Relaxed structures from a DFT study of these cases, among others:
- the (101) surface of Ni2Si (Pnma)
- the (111) surface of Ni2Si (Pnma)
- the (100) surface of Ni2Si (Pnma)
- the (110) surface of Ni2Si (Pnma)
- the (001) surface of Ni2Si (Pnma)
- the (012) surface of Ni2Si (Pnma)
- the (011) surface of Ni2Si (Pnma)
- the (102) surface of Ni2Si (Pnma)

They can include metastable forms and reference structures, such as a clean host or a free molecule. Learned potentials proposed many of the starting structures, and made any amorphous part.

A slab (36 Ni and 20 Si atoms), relaxed in rev-vdW-DF2 with the first 8 atoms held:
56
Lattice="5.0157 0 0 0 7.9601 0 0 0 28" pbc="T T F"
Ni 1.66 3.206 12.571
Ni 0.848 7.186 12.571
Si 3.942 2.872 12.747
Si 3.582 6.853 12.747
Si 1.434 1.183 13.639
Si 1.074 5.163 13.639
Ni 4.168 0.849 13.815
Ni 3.355 4.829 13.815
Si 3.154 3.509 6.045
Si 4.37 7.489 6.045
Ni 0.498 3.627 6.231
Ni 2.01 7.608 6.23
Si 1.191 1.632 6.994
Si 1.318 5.612 6.994
Ni 3.604 1.479 7.09
Ni 3.921 5.459 7.091
Ni 2.244 3.71 8.152
Ni 0.265 7.69 8.152
Ni 4.75 3.2 8.502
Ni 2.774 7.18 8.502
Ni 1.689 1.506 9.271
Ni 0.819 5.486 9.27
Si 3.959 1.167 9.41
Si 3.565 5.147 9.41
Si 1.072 3.453 10.354
Si 1.437 7.433 10.354
Ni 3.34 3.112 10.553
Ni 4.184 7.093 10.553
Ni 0.203 1.459 11.387
Ni 2.305 5.439 11.387
Ni 2.716 0.88 11.709
Ni 4.808 4.86 11.709
Ni 0.208 3.175 14.677
Ni 2.3 7.155 14.677
Ni 2.711 2.596 14.999
Ni 4.813 6.576 14.999
Ni 0.832 0.943 15.833
Ni 1.676 4.923 15.833
Si 3.58 0.602 16.033
Si 3.944 4.582 16.033
Si 1.451 2.888 16.977
Si 1.057 6.868 16.977
Ni 4.197 2.549 17.116
Ni 3.327 6.529 17.116
Ni 2.242 0.855 17.884
Ni 0.266 4.835 17.885
Ni 4.751 0.345 18.235
Ni 2.773 4.325 18.235
Ni 1.097 2.576 19.297
Ni 1.412 6.556 19.296
Si 3.699 2.423 19.392
Si 3.825 6.404 19.393
Ni 3.005 0.428 20.156
Ni 4.518 4.408 20.156
Si 0.645 0.546 20.342
Si 1.862 4.526 20.342

A slab (32 Ni and 20 Si atoms), relaxed in rev-vdW-DF2 with the first 8 atoms held:
52
Lattice="5.0157 0 0 0 7.9601 0 0 0 28" pbc="T T F"
Ni 1.66 3.206 12.395
Ni 0.848 7.186 12.395
Si 3.942 2.872 12.571
Si 3.582 6.853 12.571
Si 1.434 1.183 13.463
Si 1.074 5.163 13.463
Ni 4.168 0.849 13.639
Ni 3.355 4.829 13.639
Si 4.235 3.328 6.086
Si 3.295 7.309 6.086
Si 1.03 1.733 6.863
Si 1.481 5.713 6.863
Ni 3.356 1.416 6.992
Ni 4.171 5.396 6.991
Ni 2.323 3.71 7.77
Ni 0.189 7.69 7.769
Ni 4.807 3.166 8.36
Ni 2.72 7.146 8.36
Ni 1.668 1.502 9.089
Ni 0.843 5.482 9.089
Si 3.969 1.126 9.23
Si 3.558 5.107 9.23
Si 1.136 3.47 10.176
Si 1.374 7.45 10.176
Ni 3.354 3.088 10.374
Ni 4.172 7.067 10.374
Ni 0.202 1.464 11.198
Ni 2.307 5.444 11.198
Ni 2.71 0.871 11.528
Ni 4.815 4.851 11.528
Ni 0.202 3.184 14.506
Ni 2.307 7.164 14.506
Ni 2.71 2.591 14.836
Ni 4.815 6.571 14.836
Ni 0.846 0.967 15.66
Ni 1.664 4.948 15.66
Si 3.644 0.585 15.858
Si 3.882 4.566 15.858
Si 1.461 2.929 16.804
Si 1.05 6.908 16.804
Ni 4.176 2.553 16.945
Ni 3.351 6.533 16.945
Ni 2.299 0.889 17.674
Ni 0.212 4.869 17.674
Ni 4.831 0.345 18.264
Ni 2.697 4.325 18.265
Ni 0.848 2.639 19.043
Ni 1.663 6.619 19.043
Si 3.538 2.322 19.17
Si 3.989 6.302 19.17
Si 1.726 0.727 19.948
Si 0.787 4.707 19.948

A slab (32 Ni and 16 Si atoms), relaxed in rev-vdW-DF2 with the first 8 atoms held:
48
Lattice="5.0157 0 0 0 7.9601 0 0 0 26" pbc="T T F"
Ni 1.66 3.206 11.503
Ni 0.848 7.186 11.503
Si 3.942 2.872 11.68
Si 3.582 6.853 11.68
Si 1.434 1.183 12.571
Si 1.074 5.163 12.571
Ni 4.168 0.849 12.747
Ni 3.355 4.829 12.747
Si 1.01 1.728 6.103
Si 1.498 5.709 6.103
Ni 3.431 1.536 6.269
Ni 4.092 5.518 6.268
Ni 2.261 3.697 7.005
Ni 0.247 7.678 7.006
Ni 4.792 3.283 7.333
Ni 2.731 7.263 7.333
Ni 1.707 1.494 8.275
Ni 0.8 5.474 8.275
Si 4.026 1.187 8.37
Si 3.497 5.167 8.369
Si 1.071 3.445 9.265
Si 1.437 7.425 9.265
Ni 3.361 3.121 9.467
Ni 4.163 7.101 9.468
Ni 0.208 1.46 10.344
Ni 2.301 5.44 10.344
Ni 2.724 0.881 10.648
Ni 4.8 4.861 10.648
Ni 0.216 3.174 13.602
Ni 2.292 7.154 13.602
Ni 2.716 2.595 13.906
Ni 4.808 6.576 13.906
Ni 0.852 0.935 14.783
Ni 1.655 4.915 14.783
Si 3.579 0.609 14.985
Si 3.944 4.589 14.985
Si 1.519 2.868 15.881
Si 0.989 6.848 15.881
Ni 4.216 2.56 15.975
Ni 3.308 6.541 15.975
Ni 2.285 0.772 16.917
Ni 0.223 4.752 16.917
Ni 4.769 0.357 17.245
Ni 2.755 4.337 17.245
Ni 0.924 2.518 17.982
Ni 1.584 6.498 17.982
Si 3.518 2.326 18.147
Si 4.006 6.306 18.147

A slab (40 Ni and 16 Si atoms), relaxed in rev-vdW-DF2 with the first 12 atoms held:
56
Lattice="5.0157 0 0 0 7.9601 0 0 0 29" pbc="T T F"
Si 1.074 3.429 12.395
Si 1.434 7.409 12.395
Ni 3.355 3.095 12.571
Ni 4.168 7.075 12.571
Ni 0.202 1.45 13.439
Ni 2.306 5.43 13.439
Ni 2.71 0.871 13.745
Ni 4.814 4.851 13.745
Ni 1.66 3.206 14.613
Ni 0.848 7.186 14.613
Si 3.942 2.872 14.789
Si 3.582 6.853 14.789
Ni 4.266 3.784 6.22
Ni 3.257 7.763 6.22
Ni 2.309 1.928 7.021
Ni 0.199 5.908 7.021
Ni 4.808 1.539 7.219
Ni 2.716 5.519 7.22
Ni 0.898 3.737 8.002
Ni 1.61 7.717 8.002
Si 3.51 3.435 8.193
Si 4.014 7.415 8.193
Si 1.082 1.706 9.091
Si 1.425 5.686 9.091
Ni 3.359 1.373 9.327
Ni 4.164 5.353 9.326
Ni 2.3 3.697 10.168
Ni 0.207 7.677 10.168
Ni 4.81 3.132 10.446
Ni 2.713 7.112 10.446
Ni 1.654 1.474 11.322
Ni 0.853 5.455 11.323
Si 3.942 1.143 11.51
Si 3.581 5.123 11.509
Si 1.434 1.178 15.674
Si 1.073 5.158 15.674
Ni 4.162 0.847 15.861
Ni 3.361 4.827 15.86
Ni 0.205 3.169 16.737
Ni 2.302 7.149 16.737
Ni 2.715 2.604 17.015
Ni 4.808 6.584 17.014
Ni 0.85 0.948 17.856
Ni 1.657 4.928 17.856
Si 3.59 0.615 18.092
Si 3.933 4.595 18.091
Si 1.506 2.866 18.99
Si 1.001 6.846 18.989
Ni 4.117 2.565 19.179
Ni 3.406 6.545 19.181
Ni 2.299 0.782 19.962
Ni 0.208 4.762 19.962
Ni 4.816 0.393 20.161
Ni 2.707 4.373 20.161
Ni 0.747 2.517 20.963
Ni 1.758 6.498 20.962

A slab (36 Ni and 16 Si atoms), relaxed in rev-vdW-DF2 with the first 12 atoms held:
52
Lattice="5.0157 0 0 0 7.9601 0 0 0 27" pbc="T T F"
Si 1.074 3.429 11.527
Si 1.434 7.409 11.527
Ni 3.355 3.095 11.703
Ni 4.168 7.075 11.703
Ni 0.202 1.45 12.571
Ni 2.306 5.43 12.571
Ni 2.71 0.871 12.877
Ni 4.814 4.851 12.877
Ni 1.66 3.206 13.745
Ni 0.848 7.186 13.745
Si 3.942 2.872 13.921
Si 3.582 6.853 13.921
Ni 2.339 1.882 6.301
Ni 0.169 5.862 6.301
Ni 4.85 1.54 6.439
Ni 2.674 5.52 6.439
Si 3.675 3.525 7.071
Si 3.849 7.505 7.071
Ni 0.947 3.715 7.153
Ni 1.561 7.695 7.153
Si 1.096 1.69 8.277
Si 1.413 5.67 8.277
Ni 3.39 1.391 8.465
Ni 4.133 5.371 8.465
Ni 2.344 3.68 9.277
Ni 0.164 7.66 9.277
Ni 4.837 3.162 9.582
Ni 2.687 7.142 9.582
Ni 1.669 1.477 10.47
Ni 0.839 5.457 10.47
Si 3.966 1.15 10.632
Si 3.558 5.13 10.632
Si 1.458 1.171 14.815
Si 1.05 5.151 14.815
Ni 4.177 0.844 14.978
Ni 3.347 4.824 14.978
Ni 0.179 3.139 15.866
Ni 2.329 7.12 15.866
Ni 2.672 2.621 16.171
Ni 4.852 6.601 16.171
Ni 0.883 0.931 16.983
Ni 1.625 4.911 16.983
Si 3.603 0.631 17.171
Si 3.92 4.611 17.171
Ni 4.069 2.586 18.295
Ni 3.455 6.567 18.295
Si 1.341 2.777 18.376
Si 1.167 6.757 18.377
Ni 2.342 0.781 19.009
Ni 0.166 4.761 19.009
Ni 4.847 0.439 19.146
Ni 2.676 4.419 19.147

A slab (32 Ni and 16 Si atoms), relaxed in rev-vdW-DF2 with the first 12 atoms held:
48
Lattice="5.0157 0 0 0 7.9601 0 0 0 26" pbc="T T F"
Si 1.074 3.429 11.221
Si 1.434 7.409 11.221
Ni 3.355 3.095 11.398
Ni 4.168 7.075 11.398
Ni 0.202 1.45 12.266
Ni 2.306 5.43 12.266
Ni 2.71 0.871 12.571
Ni 4.814 4.851 12.571
Ni 1.66 3.206 13.439
Ni 0.848 7.186 13.439
Si 3.942 2.872 13.615
Si 3.582 6.853 13.615
Ni 4.755 1.472 6.238
Ni 2.769 5.452 6.238
Si 3.525 3.377 6.896
Ni 0.815 3.782 6.92
Si 3.999 7.357 6.895
Ni 1.693 7.762 6.92
Si 1.135 1.77 7.92
Si 1.374 5.749 7.921
Ni 3.335 1.376 8.144
Ni 4.189 5.357 8.145
Ni 2.31 3.712 8.966
Ni 0.197 7.691 8.966
Ni 4.805 3.128 9.308
Ni 2.719 7.108 9.308
Ni 1.663 1.476 10.155
Ni 0.844 5.457 10.155
Si 3.951 1.14 10.324
Si 3.573 5.12 10.324
Si 1.443 1.182 14.513
Si 1.065 5.162 14.513
Ni 4.172 0.845 14.681
Ni 3.352 4.825 14.681
Ni 0.211 3.173 15.529
Ni 2.297 7.154 15.529
Ni 2.706 2.59 15.871
Ni 4.818 6.57 15.871
Ni 0.827 0.945 16.693
Ni 1.681 4.925 16.692
Si 3.642 0.552 16.916
Si 3.882 4.532 16.916
Ni 4.201 2.52 17.916
Si 1.491 2.924 17.941
Ni 3.323 6.5 17.917
Si 1.017 6.904 17.941
Ni 2.247 0.849 18.599
Ni 0.261 4.829 18.599

A slab (36 Ni and 16 Si atoms), relaxed in rev-vdW-DF2 with the first 12 atoms held:
52
Lattice="6.2416 0 0 0 7.0401 0 0 0 26" pbc="T T F"
Ni 5.195 4.953 11.102
Ni 5.713 0.427 11.487
Si 5.895 2.715 11.622
Si 3.064 4.325 11.836
Ni 3.246 6.613 11.97
Ni 3.765 2.087 12.355
Ni 0.968 5.607 12.595
Ni 1.487 3.093 12.979
Si 1.669 0.805 13.114
Si 5.079 6.235 13.329
Ni 5.261 3.947 13.463
Ni 5.78 1.433 13.848
Ni 1.199 6.414 6.182
Ni 1.847 1.774 6.529
Ni 5.257 5.617 6.869
Si 6.048 0.84 7.102
Ni 5.949 3.133 7.087
Si 3.145 6.274 7.216
Ni 3.427 3.949 7.453
Ni 3.963 1.423 7.842
Ni 1.152 5.001 8.159
Si 1.767 2.803 8.508
Ni 1.715 0.455 8.598
Si 5.212 4.331 8.831
Ni 5.519 6.646 9.068
Ni 5.936 2.086 9.417
Ni 3.216 5.622 9.59
Ni 3.618 3.084 9.96
Si 3.863 0.808 10.097
Si 1.087 6.225 10.367
Ni 1.234 3.943 10.479
Ni 1.737 1.459 10.893
Ni 2.996 4.979 14.057
Ni 3.499 0.423 14.47
Si 3.647 2.705 14.583
Si 0.87 4.328 14.853
Ni 1.115 6.604 14.99
Ni 1.517 2.103 15.36
Ni 5.039 5.606 15.533
Ni 5.455 3.126 15.882
Si 5.763 0.811 16.119
Ni 3.018 3.975 16.352
Si 2.967 6.323 16.442
Ni 3.581 1.481 16.791
Ni 0.77 4.943 17.108
Ni 1.306 0.429 17.497
Si 1.588 2.754 17.733
Si 4.927 4.36 17.849
Ni 5.026 6.654 17.863
Ni 5.717 2.097 18.08
Ni 2.886 5.294 18.421
Ni 3.533 2.894 18.767

A slab (34 Ni and 16 Si atoms), relaxed in rev-vdW-DF2 with the first 12 atoms held:
50
Lattice="6.2416 0 0 0 7.0401 0 0 0 26" pbc="T T F"
Ni 5.195 4.953 10.718
Ni 5.713 0.427 11.102
Si 5.895 2.715 11.237
Si 3.064 4.325 11.451
Ni 3.246 6.613 11.586
Ni 3.765 2.087 11.97
Ni 0.968 5.607 12.211
Ni 1.487 3.093 12.595
Si 1.669 0.805 12.73
Si 5.079 6.235 12.944
Ni 5.261 3.947 13.079
Ni 5.78 1.433 13.463
Ni 1.889 1.558 6.158
Ni 5.139 5.76 6.517
Ni 5.944 3.112 6.716
Si 6.119 0.783 6.78
Si 2.967 6.326 6.776
Ni 3.411 3.992 7.056
Ni 3.997 1.405 7.445
Ni 1.138 5.088 7.698
Si 1.728 2.847 8.02
Ni 1.726 0.491 8.296
Si 5.201 4.359 8.415
Ni 5.537 6.647 8.725
Ni 5.927 2.105 9.041
Ni 3.212 5.627 9.201
Ni 3.591 3.088 9.539
Si 3.858 0.817 9.708
Si 1.1 6.22 10.008
Ni 1.232 3.945 10.061
Ni 1.73 1.488 10.542
Ni 3.003 5.008 13.639
Ni 3.501 0.425 14.12
Si 3.633 2.7 14.173
Si 0.875 4.337 14.473
Ni 1.142 6.608 14.643
Ni 1.521 2.107 14.98
Ni 5.048 5.625 15.141
Ni 5.437 3.127 15.457
Si 5.773 0.839 15.767
Ni 3.007 4.011 15.885
Si 3.004 6.367 16.162
Ni 3.594 1.568 16.484
Ni 0.735 4.925 16.737
Ni 1.322 0.472 17.125
Si 1.765 2.806 17.405
Si 4.855 4.303 17.401
Ni 5.03 6.632 17.465
Ni 5.835 2.24 17.665
Ni 2.844 5.078 18.024

A slab (36 Ni and 18 Si atoms), relaxed in rev-vdW-DF2 with the first 12 atoms held:
54
Lattice="6.2416 0 0 0 7.0401 0 0 0 27" pbc="T T F"
Si 1.049 6.235 11.211
Ni 1.231 3.947 11.346
Ni 1.75 1.433 11.73
Ni 5.195 4.953 11.97
Ni 5.713 0.427 12.355
Si 5.895 2.715 12.49
Si 3.064 4.325 12.704
Ni 3.246 6.613 12.839
Ni 3.765 2.087 13.223
Ni 0.968 5.607 13.463
Ni 1.487 3.093 13.847
Si 1.669 0.805 13.982
Ni 3.215 4.842 6.273
Ni 3.867 0.409 6.519
Si 3.993 2.692 6.588
Si 1.065 4.333 6.691
Ni 1.457 6.569 6.894
Ni 1.849 2.111 7.254
Ni 5.385 5.534 7.467
Si 5.983 0.748 7.707
Ni 5.853 3.039 7.873
Si 3.227 6.204 8.24
Ni 3.48 3.923 8.497
Ni 3.911 1.427 8.807
Ni 1.176 4.928 9.029
Ni 1.579 0.431 9.315
Si 1.85 2.687 9.497
Si 5.307 4.334 9.732
Ni 5.465 6.633 9.809
Ni 5.958 2.083 10.256
Ni 3.19 5.631 10.489
Ni 3.693 3.09 10.884
Si 3.898 0.803 11.012
Si 5.061 6.237 14.181
Ni 5.266 3.951 14.309
Ni 5.77 1.409 14.704
Ni 3.001 4.957 14.937
Ni 3.494 0.407 15.385
Si 3.652 2.706 15.462
Si 0.868 4.353 15.697
Ni 1.139 6.609 15.878
Ni 1.542 2.112 16.164
Ni 5.048 5.613 16.387
Ni 5.479 3.117 16.696
Si 5.731 0.836 16.954
Ni 3.105 4.001 17.32
Si 2.976 6.292 17.486
Ni 3.574 1.506 17.726
Ni 0.868 4.93 17.94
Ni 1.26 0.471 18.3
Si 1.652 2.707 18.502
Si 4.966 4.348 18.606
Ni 5.092 6.631 18.675
Ni 5.743 2.198 18.921

A slab (34 Ni and 18 Si atoms), relaxed in rev-vdW-DF2 with the first 12 atoms held:
52
Lattice="6.2416 0 0 0 7.0401 0 0 0 26" pbc="T T F"
Si 1.049 6.235 10.827
Ni 1.231 3.947 10.962
Ni 1.75 1.433 11.346
Ni 5.195 4.953 11.586
Ni 5.713 0.427 11.97
Si 5.895 2.715 12.105
Si 3.064 4.325 12.32
Ni 3.246 6.613 12.454
Ni 3.765 2.087 12.839
Ni 0.968 5.607 13.079
Ni 1.487 3.093 13.463
Si 1.669 0.805 13.598
Ni 3.885 0.389 6.136
Si 3.967 2.597 6.193
Si 1.178 4.287 6.422
Ni 1.472 6.516 6.544
Ni 1.822 2.077 6.872
Ni 5.386 5.569 7.137
Si 6.006 0.757 7.356
Ni 5.789 3.052 7.446
Ni 3.378 3.955 7.913
Si 3.244 6.226 7.863
Ni 3.891 1.446 8.435
Ni 1.131 4.943 8.692
Ni 1.586 0.444 8.946
Si 1.852 2.711 9.104
Si 5.204 4.363 9.27
Ni 5.465 6.658 9.453
Ni 5.957 2.127 9.851
Ni 3.189 5.63 10.091
Ni 3.683 3.107 10.48
Si 3.896 0.82 10.638
Si 5.063 6.22 13.787
Ni 5.276 3.933 13.945
Ni 5.77 1.41 14.334
Ni 3.003 4.913 14.574
Ni 3.495 0.382 14.972
Si 3.755 2.677 15.155
Si 0.866 4.33 15.32
Ni 1.131 6.597 15.478
Ni 1.587 2.098 15.733
Ni 5.068 5.594 15.99
Ni 5.582 3.085 16.512
Si 5.715 0.813 16.561
Ni 3.172 3.988 16.981
Si 2.953 6.283 17.068
Ni 3.573 1.47 17.287
Ni 0.896 4.964 17.552
Ni 1.245 0.525 17.88
Si 1.539 2.754 18.003
Si 4.994 4.443 18.233
Ni 5.074 6.651 18.289

A slab (32 Ni and 18 Si atoms), relaxed in rev-vdW-DF2 with the first 12 atoms held:
50
Lattice="6.2416 0 0 0 7.0401 0 0 0 26" pbc="T T F"
Si 1.049 6.235 10.692
Ni 1.231 3.947 10.827
Ni 1.75 1.433 11.211
Ni 5.195 4.953 11.451
Ni 5.713 0.427 11.836
Si 5.895 2.715 11.97
Si 3.064 4.325 12.185
Ni 3.246 6.613 12.32
Ni 3.765 2.087 12.704
Ni 0.968 5.607 12.944
Ni 1.487 3.093 13.329
Si 1.669 0.805 13.463
Si 3.819 2.507 5.986
Si 1.081 4.222 6.323
Ni 1.528 6.388 6.602
Ni 1.763 2.07 6.812
Ni 5.435 5.547 7.029
Ni 5.636 2.994 7.183
Si 6.073 0.738 7.311
Ni 3.241 4.137 7.559
Si 3.464 6.451 7.669
Ni 3.877 1.574 8.251
Ni 1.051 4.92 8.62
Ni 1.675 0.436 8.852
Si 1.905 2.757 8.989
Si 5.097 4.341 9.045
Ni 5.451 6.681 9.311
Ni 5.977 2.165 9.666
Ni 3.186 5.621 9.919
Ni 3.705 3.113 10.371
Si 3.886 0.825 10.487
Si 5.073 6.215 13.668
Ni 5.254 3.927 13.785
Ni 5.774 1.419 14.237
Ni 2.983 4.875 14.489
Ni 3.508 0.359 14.844
Si 3.863 2.699 15.111
Si 0.813 4.283 15.166
Ni 1.042 6.603 15.304
Ni 1.668 2.119 15.536
Ni 5.082 5.466 15.904
Si 5.496 0.59 16.487
Ni 5.719 2.904 16.595
Si 2.887 6.302 16.844
Ni 3.324 4.046 16.974
Ni 3.525 1.493 17.127
Ni 0.955 4.97 17.342
Ni 1.191 0.651 17.554
Si 1.636 2.817 17.833
Si 5.142 4.533 18.169

A slab (36 Ni and 18 Si atoms), relaxed in rev-vdW-DF2 with the first 12 atoms held:
54
Lattice="6.2416 0 0 0 7.0401 0 0 0 27" pbc="T T F"
Ni 3.179 5.607 11.237
Ni 3.698 3.093 11.621
Si 3.88 0.805 11.756
Si 1.049 6.235 11.97
Ni 1.231 3.947 12.105
Ni 1.75 1.433 12.49
Ni 5.195 4.953 12.73
Ni 5.713 0.427 13.114
Si 5.895 2.715 13.249
Si 3.064 4.325 13.463
Ni 3.246 6.613 13.598
Ni 3.765 2.087 13.982
Si 5.34 6.425 6.198
Ni 5.719 4.214 6.44
Ni 5.951 1.528 6.673
Ni 3.415 5.041 6.845
Ni 3.589 0.514 7.026
Si 4.023 2.766 7.113
Ni 1.209 6.456 7.404
Si 1.443 4.118 7.453
Ni 1.862 1.955 8.034
Ni 5.267 5.621 8.458
Ni 5.906 3.097 8.667
Si 6.109 0.764 8.78
Si 3.074 6.233 8.835
Ni 3.435 3.888 9.112
Ni 3.958 1.362 9.481
Ni 1.167 4.948 9.724
Ni 1.675 0.415 10.152
Si 1.858 2.705 10.248
Si 5.258 4.327 10.49
Ni 5.477 6.621 10.681
Ni 5.968 2.083 10.999
Ni 0.976 5.603 14.221
Ni 1.467 3.101 14.538
Si 1.686 0.807 14.729
Si 5.086 6.225 14.971
Ni 5.269 3.935 15.067
Ni 5.777 1.428 15.496
Ni 2.986 4.882 15.738
Ni 3.509 0.368 16.108
Si 3.87 2.713 16.384
Si 0.835 4.284 16.44
Ni 1.038 6.617 16.552
Ni 1.677 2.101 16.761
Ni 5.082 5.475 17.185
Si 5.502 0.598 17.766
Ni 5.735 2.936 17.815
Si 2.921 6.286 18.107
Ni 3.355 4.034 18.193
Ni 3.529 1.521 18.374
Ni 0.993 5.048 18.547
Ni 1.225 0.694 18.779
Si 1.604 2.904 19.021

A slab (40 Ni and 18 Si atoms), relaxed in rev-vdW-DF2 with the first 12 atoms held:
58
Lattice="3.7149 0 0 0 12.2553 0 0 0 28" pbc="T T F"
Si 0.929 9.246 11.639
Si 0.929 0.141 11.763
Ni 2.786 10.991 11.981
Ni 2.786 1.328 12.434
Ni 0.929 6.791 12.901
Ni 2.786 8.562 12.886
Ni 0.929 3.141 13.19
Ni 2.786 4.912 13.175
Ni 0.929 10.375 13.642
Ni 0.929 0.712 14.095
Si 2.786 11.562 14.314
Si 2.786 2.458 14.437
Si 0.929 8.164 6.2
Ni 2.787 6.872 6.319
Ni 2.787 9.386 6.745
Ni 0.929 2.609 7.243
Ni 2.787 4.542 7.292
Ni 0.93 11.231 7.356
Ni 2.787 0.742 7.457
Ni 0.929 6.305 7.868
Ni 0.929 8.955 8.449
Si 2.787 7.529 8.528
Si 2.787 10.761 8.575
Si 0.929 0.965 8.716
Si 0.93 4.225 8.752
Ni 2.788 2.772 9.09
Ni 2.787 5.446 9.578
Ni 0.929 10.909 10.032
Ni 2.787 0.411 10.07
Ni 0.928 7.257 10.31
Ni 2.786 9.062 10.27
Ni 0.929 2.197 10.729
Ni 0.93 4.801 11.176
Si 2.787 3.402 11.4
Si 2.786 6.565 11.562
Si 0.929 5.138 14.515
Si 0.929 8.301 14.676
Ni 2.786 6.902 14.901
Ni 2.786 9.506 15.347
Ni 0.929 2.641 15.807
Ni 2.786 4.446 15.767
Ni 2.786 0.794 16.044
Ni 0.928 11.292 16.006
Ni 0.929 6.256 16.499
Ni 0.929 8.931 16.986
Si 2.786 7.478 17.324
Si 2.787 10.739 17.36
Si 0.929 0.942 17.502
Si 0.929 4.174 17.549
Ni 2.786 2.748 17.628
Ni 2.786 5.398 18.209
Ni 0.929 10.961 18.619
Ni 2.787 0.472 18.72
Ni 0.928 7.161 18.784
Ni 2.785 9.095 18.832
Ni 0.929 2.318 19.332
Ni 0.929 4.831 19.757
Si 2.786 3.539 19.877

A slab (40 Ni and 16 Si atoms), relaxed in rev-vdW-DF2 with the first 12 atoms held:
56
Lattice="3.7149 0 0 0 12.2553 0 0 0 27" pbc="T T F"
Si 0.929 9.246 11.42
Si 0.929 0.141 11.544
Ni 2.786 10.991 11.763
Ni 2.786 1.328 12.215
Ni 0.929 6.791 12.682
Ni 2.786 8.562 12.667
Ni 0.929 3.141 12.971
Ni 2.786 4.912 12.957
Ni 0.929 10.375 13.424
Ni 0.929 0.712 13.876
Si 2.786 11.562 14.095
Si 2.786 2.458 14.218
Ni 2.786 6.908 6.233
Ni 2.786 9.342 6.661
Ni 0.929 2.635 7.041
Ni 2.786 4.511 7.079
Ni 0.929 11.22 7.137
Ni 2.786 0.745 7.247
Ni 0.929 6.306 7.633
Ni 0.929 8.957 8.197
Si 2.786 7.572 8.301
Si 2.786 10.795 8.37
Si 0.929 0.972 8.498
Si 0.929 4.256 8.55
Ni 2.786 2.773 8.883
Ni 2.786 5.476 9.346
Ni 0.929 10.903 9.809
Ni 2.786 0.413 9.862
Ni 2.786 9.068 10.05
Ni 0.929 7.259 10.076
Ni 0.929 2.199 10.511
Ni 0.929 4.802 10.951
Si 2.786 3.404 11.187
Si 2.786 6.565 11.341
Si 0.929 5.138 14.298
Si 0.929 8.299 14.452
Ni 2.786 6.901 14.688
Ni 2.786 9.504 15.128
Ni 0.929 2.635 15.589
Ni 2.786 4.444 15.563
Ni 2.786 0.801 15.83
Ni 0.929 11.29 15.777
Ni 0.929 6.227 16.292
Ni 0.929 8.93 16.756
Si 2.786 7.447 17.089
Si 2.786 10.731 17.141
Si 0.929 0.908 17.269
Si 0.929 4.131 17.337
Ni 2.786 2.747 17.442
Ni 2.786 5.397 18.006
Ni 0.929 10.958 18.392
Ni 2.786 0.483 18.502
Ni 0.929 7.192 18.56
Ni 2.786 9.068 18.597
Ni 0.929 2.361 18.977
Ni 0.929 4.795 19.405

A slab (38 Ni and 16 Si atoms), relaxed in rev-vdW-DF2 with the first 12 atoms held:
54
Lattice="3.7149 0 0 0 12.2553 0 0 0 26" pbc="T T F"
Si 0.929 9.246 10.968
Si 0.929 0.141 11.091
Ni 2.786 10.991 11.31
Ni 2.786 1.328 11.763
Ni 0.929 6.791 12.229
Ni 2.786 8.562 12.215
Ni 0.929 3.141 12.519
Ni 2.786 4.912 12.504
Ni 0.929 10.375 12.971
Ni 0.929 0.712 13.424
Si 2.786 11.562 13.642
Si 2.786 2.458 13.766
Ni 2.786 9.513 6.21
Ni 0.929 2.659 6.619
Ni 2.786 4.484 6.678
Ni 0.929 11.27 6.719
Ni 2.786 0.772 6.813
Ni 0.929 6.383 7.208
Si 2.786 7.625 7.584
Ni 0.929 8.956 7.729
Si 2.786 10.808 7.965
Si 0.929 0.997 8.068
Si 0.929 4.316 8.108
Ni 2.786 2.796 8.452
Ni 2.786 5.607 8.842
Ni 2.786 0.419 9.415
Ni 0.929 10.885 9.372
Ni 0.929 7.28 9.631
Ni 2.786 9.026 9.573
Ni 0.929 2.208 10.073
Ni 0.929 4.813 10.463
Si 2.786 3.408 10.751
Si 2.786 6.584 10.879
Si 0.929 5.119 13.855
Si 0.929 8.295 13.983
Ni 2.786 6.89 14.271
Ni 2.786 9.494 14.661
Ni 2.786 4.423 15.102
Ni 0.929 2.678 15.16
Ni 0.929 11.284 15.318
Ni 2.786 0.819 15.362
Ni 0.929 6.097 15.891
Ni 0.928 8.909 16.282
Si 2.786 7.388 16.625
Si 2.786 10.707 16.665
Si 0.928 0.896 16.769
Ni 2.786 2.748 17.005
Si 0.929 4.077 17.15
Ni 2.786 5.321 17.524
Ni 0.929 10.931 17.921
Ni 2.786 0.433 18.014
Ni 0.929 7.22 18.055
Ni 2.786 9.045 18.114
Ni 0.929 2.19 18.524
